Relaxed crystal structures

Rb4CuO4 (Cm), relaxed in r2SCAN:
{"group": "Cm", "cell": {"a": 9.383, "b": 6.393, "c": 6.262, "beta": 104.59}, "sites": [["Cu", "2a", 0.9948, 0, 0.9897], ["O", "4b", 0.1011, 0.1807, 0.1997], ["O", "4b", 0.9019, 0.2073, 0.8089], ["Rb", "2a", 0.1963, 0, 0.6263], ["Rb", "2a", 0.8261, 0, 0.4098], ["Rb", "2a", 0.3826, 0, 0.1609], ["Rb", "2a", 0.6303, 0, 0.8558]]}

K4CuO4 (Cm), relaxed in r2SCAN:
{"group": "Cm", "cell": {"a": 8.809, "b": 6.174, "c": 6.044, "beta": 104.09}, "sites": [["Cu", "2a", 0.9948, 0, 0.9897], ["O", "4b", 0.1021, 0.1909, 0.2042], ["O", "4b", 0.8988, 0.2125, 0.8002], ["K", "2a", 0.1924, 0, 0.6171], ["K", "2a", 0.823, 0, 0.4086], ["K", "2a", 0.3772, 0, 0.1467], ["K", "2a", 0.6293, 0, 0.855]]}

K4CuO4 (P-1), relaxed in r2SCAN:
{"group": "P-1", "cell": {"a": 10.731, "b": 5.377, "c": 6.067, "alpha": 101.59, "beta": 101.48, "gamma": 69.6}, "sites": [["Cu", "2i", 0.7462, 0.9884, 0.9812], ["O", "2i", 0.7069, 0.2837, 0.1991], ["O", "2i", 0.8952, 0.9128, 0.1985], ["O", "2i", 0.5912, 0.1114, 0.7929], ["O", "2i", 0.8055, 0.6764, 0.7929], ["K", "2i", 0.8424, 0.1827, 0.6118], ["K", "2i", 0.6573, 0.8139, 0.4039], ["K", "2i", 0.9344, 0.3819, 0.1453], ["K", "2i", 0.5601, 0.6335, 0.854]]}
